Relaxed surfaces of HfW2O8 (P213)

Miller indices refer to the conventional cell with roughly a = 9.3 Å. A slab's termination, or an adsorbate's site, needn't be the most stable one. Unless it was free, the lattice is the bulk crystal's, which may come from another functional.

A (311) slab (16 Hf, 128 O and 32 W atoms), relaxed in r2SCAN+rVV10 with the first 110 atoms held:
176
Lattice="12.9349 0 0 6.4674 21.45 0 0 0 30.1909" pbc="T T F"
O 6.69 0.067 11.831
O 15.946 10.792 11.831
W 9.701 12.145 11.94
O 8.277 16.927 11.866
O 5.729 10.953 12.03
O 11.197 16.905 11.988
O 3.972 0.118 12.081
O 10.632 5.465 12.17
O 5.476 16.282 12.222
O 6.467 3.969 12.256
O 13.007 10.146 12.346
O 9.701 14.487 12.354
O 6.407 19.02 12.386
O 2.301 2.391 12.517
O 12.82 3.935 12.452
O 13.94 13.008 12.456
O 16.283 14.66 12.452
O 8.897 7.717 12.723
W 9.701 16.193 12.655
O 8.136 12.356 12.823
O 13.739 18.312 12.784
O 11.205 12.337 12.927
W 6.467 20.74 12.943
O 3.295 6.959 13.015
O 5.537 13.469 13.453
O 10.693 2.725 13.557
Hf 9.68 0.969 13.744
W 10.878 4.52 13.694
Hf 12.956 11.694 13.744
W 5.29 15.245 13.694
O 8.032 21.287 13.669
O 17.898 21.379 13.721
Hf 3.234 1 13.761
O 7.892 2.04 13.828
W 6.467 3.116 13.764
Hf 6.467 11.687 13.779
O 4.971 2.148 13.889
O 15.164 20.589 13.937
O 7.401 9.843 14.06
O 12.935 15.734 14.209
W 8.401 8.383 14.304
W 14.235 19.108 14.304
O 3.234 4.606 14.399
O 9.629 16.476 14.418
O 9.478 4.942 14.589
O 14.744 11.077 14.623
O 6.69 15.667 14.589
W 3.234 6.295 14.697
O 4.73 11.055 14.746
O 12.197 5.103 14.787
O 16.907 15.718 14.839
O 10.632 21.065 14.928
O 11.943 10.432 14.98
O 6.467 19.569 15.013
O 6.539 4.296 15.104
O 3.234 8.637 15.111
O 12.874 13.17 15.144
O 7.472 7.157 15.213
O 9.816 8.81 15.209
O 12.82 19.535 15.209
O 15.235 17.991 15.275
W 3.234 10.343 15.413
O 2.429 1.867 15.48
O 7.272 12.462 15.541
O 14.604 6.506 15.581
O 4.738 6.487 15.685
W 12.935 14.89 15.701
O 9.762 1.109 15.773
O 12.004 7.619 16.21
O 10.693 18.325 16.314
O 14.5 15.437 16.426
Hf 6.488 5.844 16.501
Hf 12.935 5.837 16.537
W 11.758 9.395 16.451
O 11.431 15.529 16.478
Hf 9.68 16.569 16.501
Hf 16.169 16.6 16.519
W 6.467 18.716 16.522
W 10.878 20.12 16.451
O 7.892 17.64 16.585
O 17.906 17.748 16.647
O 8.696 14.739 16.695
O 13.868 3.993 16.817
O 6.467 9.884 16.966
W 1.934 2.533 17.062
W 7.768 13.258 17.062
O 16.097 10.626 17.175
O 16.169 20.206 17.157
O 13.158 9.817 17.347
O 9.478 20.542 17.347
O 8.277 5.227 17.381
W 9.701 0.445 17.455
O 11.197 5.205 17.503
O 12.197 20.703 17.545
O 10.439 9.868 17.597
O 5.476 4.582 17.737
O 17.099 15.215 17.685
O 12.935 13.719 17.771
O 9.701 2.787 17.869
O 6.407 7.32 17.901
O 6.539 19.896 17.861
O 1.005 1.307 17.971
O 3.349 2.96 17.967
O 8.768 12.141 18.032
O 6.353 13.685 17.967
W 9.701 4.493 18.171
O 15.364 17.467 18.238
O 8.136 0.656 18.339
O 13.739 6.612 18.299
O 11.205 0.637 18.442
O 6.357 6.544 8.134
O 16.257 20.172 8.656
O 6.816 4.084 9.183
O 4.41 11.26 9.44
O 5.221 0.435 9.487
O 13.123 10.037 9.521
W 6.627 5.723 9.601
O 15.338 13.596 10.036
O 17.915 18.199 10.036
O 0.856 2.819 10.081
W 16.323 19.24 10.072
O 8.341 6.379 10.214
O 14.764 18.267 10.204
O 9.753 12.818 10.352
O 5.051 5.943 10.579
O 4.293 8.553 10.609
O 11.928 19.168 10.589
O 11.514 8.012 10.756
O 14.458 7.947 10.868
W 13.045 9.067 10.903
W 4.4 10.382 10.91
W 11.766 21.014 10.953
O 2.241 5.12 11.063
Hf 3.335 6.844 11.063
O 13.766 15.732 11.116
Hf 13.061 17.595 11.109
Hf 9.869 6.996 11.206
Hf 6.426 17.549 11.197
O 12.949 0.083 11.448
O 16.44 20.332 11.424
W 1.343 3.576 11.529
W 14.836 14.251 11.522
O 9.717 10.405 11.706
W 6.507 9.044 18.449
O 9.561 17.974 18.691
Hf 16.029 10.592 19.148
Hf 9.835 10.798 19.096
Hf 6.527 21.372 19.053
W 16.734 14.151 19.159
W 5.551 3.537 19.278
O 4.996 9.546 19.292
O 8.058 9.627 19.295
O 4.137 12.33 19.257
W 13.065 12.941 19.341
Hf 12.877 21.275 19.274
O 5.648 1.617 19.36
O 11.432 11.867 19.393
O 14.989 14.133 19.355
O 11.986 8.714 19.594
O 14.364 11.619 19.585
W 15.673 18.684 19.612
O 17.231 19.535 19.61
W 13.521 7.841 19.651
O 15.016 8.957 19.663
O 14.255 19.876 19.803
O 7.085 3.943 19.913
O 9.778 4.813 19.853
W 9.572 19.309 19.887
O 11.149 20.228 19.905
O 8.067 20.481 19.945
O 4.419 4.108 20.427
O 17.409 14.897 20.532
O 12.662 13.971 20.634
O 15.661 17.756 21.033
O 13.546 6.987 21.122
O 9.513 18.537 21.391

A (210) slab (20 Hf, 160 O and 40 W atoms), relaxed in r2SCAN+rVV10 with the first 88 atoms held:
220
Lattice="9.1463 0 0 0 20.4518 0 0 0 37.7941" pbc="T T F"
W 7.779 0.611 15.017
O 8.989 4.02 15.018
O 7.339 9.819 15.131
O 4.921 17.706 15.089
O 6.295 12.518 15.252
W 5.94 5.925 15.418
O 7.378 19.395 15.516
O 4.226 6.372 15.643
O 2.852 1.435 15.681
Hf 2.301 7.152 15.849
Hf 6.845 17.404 15.836
O 6.941 7.267 15.866
O 1.667 12.89 15.908
W 5.405 13.944 15.923
O 2.205 17.348 15.938
O 0.406 7.878 16.005
O 6.381 15.449 16.165
O 7.479 1.737 16.372
O 6.342 4.525 16.453
W 8.314 9.109 16.48
O 8.741 17.093 16.51
O 4.731 20.24 16.781
O 0.158 10.437 16.922
W 3.741 1.117 17.224
O 4.168 13.585 17.193
O 1.768 5.701 17.251
O 2.906 8.489 17.332
O 1.808 15.229 17.539
O 4.979 2.348 17.699
O 2.368 2.959 17.838
O 6.779 13.33 17.766
W 0.832 16.734 17.78
O 6.24 17.788 17.795
Hf 6.874 3.074 17.855
Hf 2.272 13.274 17.868
O 7.425 8.79 18.023
O 8.799 3.854 18.061
O 2.805 11.282 18.188
W 1.367 4.301 18.286
O 1.722 18.16 18.451
O 2.766 0.407 18.573
O 0.347 12.971 18.615
O 4.416 6.206 18.686
W 3.206 9.614 18.686
W 7.779 12.883 19.108
O 8.989 16.291 19.109
O 7.339 1.638 19.221
O 4.921 9.526 19.179
O 6.295 4.337 19.343
W 5.94 18.196 19.509
O 7.378 11.215 19.607
O 4.226 18.643 19.733
O 2.852 13.707 19.771
Hf 6.845 9.223 19.926
Hf 2.301 19.423 19.939
O 1.667 4.709 19.999
W 5.405 5.763 20.014
O 2.205 9.167 20.029
O 6.941 19.538 19.956
O 0.406 20.149 20.095
O 6.381 7.268 20.255
O 7.479 14.008 20.462
O 6.342 16.796 20.544
W 8.314 0.928 20.57
O 8.741 8.912 20.601
O 4.731 12.06 20.872
O 0.158 2.257 21.013
O 4.168 5.404 21.284
W 3.741 13.388 21.314
O 1.768 17.972 21.341
O 2.906 0.308 21.422
O 1.808 7.048 21.629
O 4.979 14.619 21.789
O 6.779 5.149 21.856
W 0.832 8.553 21.871
O 6.24 9.607 21.886
O 2.368 15.23 21.929
Hf 6.874 15.345 21.945
Hf 2.272 5.093 21.958
O 7.425 0.61 22.113
O 8.799 16.125 22.151
O 2.805 3.102 22.278
W 1.367 16.572 22.376
O 1.722 9.979 22.542
O 0.347 4.791 22.705
O 2.766 12.678 22.663
W 3.206 1.434 22.777
O 4.416 18.477 22.776
O 3.866 16.855 7.765
O 0.331 12.839 7.995
O 2.544 11.089 8.825
O 1.909 1.13 9.046
O 2.889 5.121 9.14
O 5.628 18.701 9.144
W 1.334 12.428 9.305
W 4.3 17.29 9.346
O 6.488 13.501 9.703
O 3.02 19.102 9.723
O 0.007 19.613 9.672
O 6.366 9.168 9.782
O 2.893 7.829 9.853
O 5.423 16.057 9.891
O 0.081 8.72 9.973
Hf 1.905 9.545 9.954
Hf 7.195 19.311 10.071
W 1.71 20.251 10.075
O 1.883 13.897 10.203
O 4.481 1.882 10.438
W 3.346 6.102 10.446
O 0.495 11.293 10.395
O 2.913 16.658 10.434
O 5.119 5.624 10.774
W 7.63 8.798 10.86
O 6.536 0.296 11.209
W 6.083 14.145 11.23
O 7.323 17.853 11.271
O 7.402 7.11 11.452
O 4.298 14.338 11.593
O 2.626 9.899 11.713
Hf 2.499 15.212 11.69
O 1.801 0.421 11.791
W 5.456 1.67 11.808
O 2.337 5.589 11.774
O 7.231 15.366 11.823
O 6.357 3.244 11.878
Hf 6.748 5.236 11.851
O 0.579 15.85 12.063
O 7.595 9.926 12.242
O 4.436 7.984 12.325
O 8.711 4.819 12.371
O 6.475 12.73 12.36
W 8.422 16.994 12.507
O 0.235 18.386 12.88
O 4.2 1.395 13.08
W 3.698 9.342 13.102
O 1.901 13.7 13.126
O 2.969 16.62 13.257
O 1.786 2.984 13.358
O 5.099 10.373 13.51
Hf 2.282 0.977 13.717
O 6.775 1.114 13.691
W 0.805 4.468 13.664
O 6.144 5.521 13.675
Hf 6.93 11.328 13.707
O 8.906 11.912 13.905
O 2.546 11.047 13.971
O 7.573 16.758 14.075
O 2.839 19.469 14.084
W 1.461 12.391 14.217
O 1.711 5.865 14.37
O 0.341 0.712 14.489
O 2.882 8.525 14.482
O 4.399 14.39 14.615
W 3.205 17.776 14.582
W 7.778 4.721 23.212
O 8.972 8.107 23.179
O 4.914 1.333 23.305
O 7.456 13.972 23.312
O 6.284 16.632 23.425
W 6.034 10.106 23.578
O 7.412 3.028 23.711
O 3 5.739 23.719
O 7.119 11.45 23.823
O 4.333 10.585 23.889
O 2.202 0.931 24.104
Hf 6.856 1.068 24.077
Hf 2.357 11.169 24.087
O 1.571 16.976 24.12
W 5.378 18.029 24.13
O 0.526 12.124 24.284
O 6.359 19.513 24.436
O 7.543 5.877 24.537
O 8.773 0.65 24.714
O 6.474 8.797 24.668
W 8.272 13.155 24.692
O 4.809 4.111 24.914
W 3.849 5.503 25.287
O 1.902 9.767 25.434
O 4.138 17.678 25.423
O 9.009 14.513 25.469
O 3.021 12.571 25.552
O 5.152 6.647 25.731
Hf 2.175 17.261 25.943
O 1.784 19.253 25.916
W 0.882 0.376 25.986
O 6.374 1.624 26.003
O 2.658 7.131 25.971
O 6.91 16.908 26.02
Hf 7.072 7.285 26.104
O 7.199 12.598 26.081
O 8.871 8.159 26.201
O 2.829 15.387 26.342
O 2.75 4.644 26.523
O 1.963 1.749 26.585
W 1.509 8.352 26.564
W 3.057 13.699 26.934
O 0.545 16.873 27.02
W 7.919 16.395 27.348
O 9.054 0.163 27.356
O 7.486 5.839 27.36
O 5.069 11.204 27.399
O 6.456 8.6 27.591
W 6.283 2.246 27.719
Hf 2.622 3.186 27.724
Hf 6.478 12.952 27.84
O 4.654 13.777 27.821
O 0.85 6.44 27.903
O 7.466 14.668 27.941
O 1.793 13.329 28.012
O 4.581 2.884 28.122
O 7.593 3.395 28.071
O 1.914 8.996 28.091
W 8.873 5.207 28.448
W 5.907 10.069 28.49
O 6.482 0.915 28.748
O 1.055 3.796 28.651
O 7.462 17.376 28.654
O 7.117 11.408 28.969
O 4.904 9.658 29.799
O 8.439 5.642 30.029
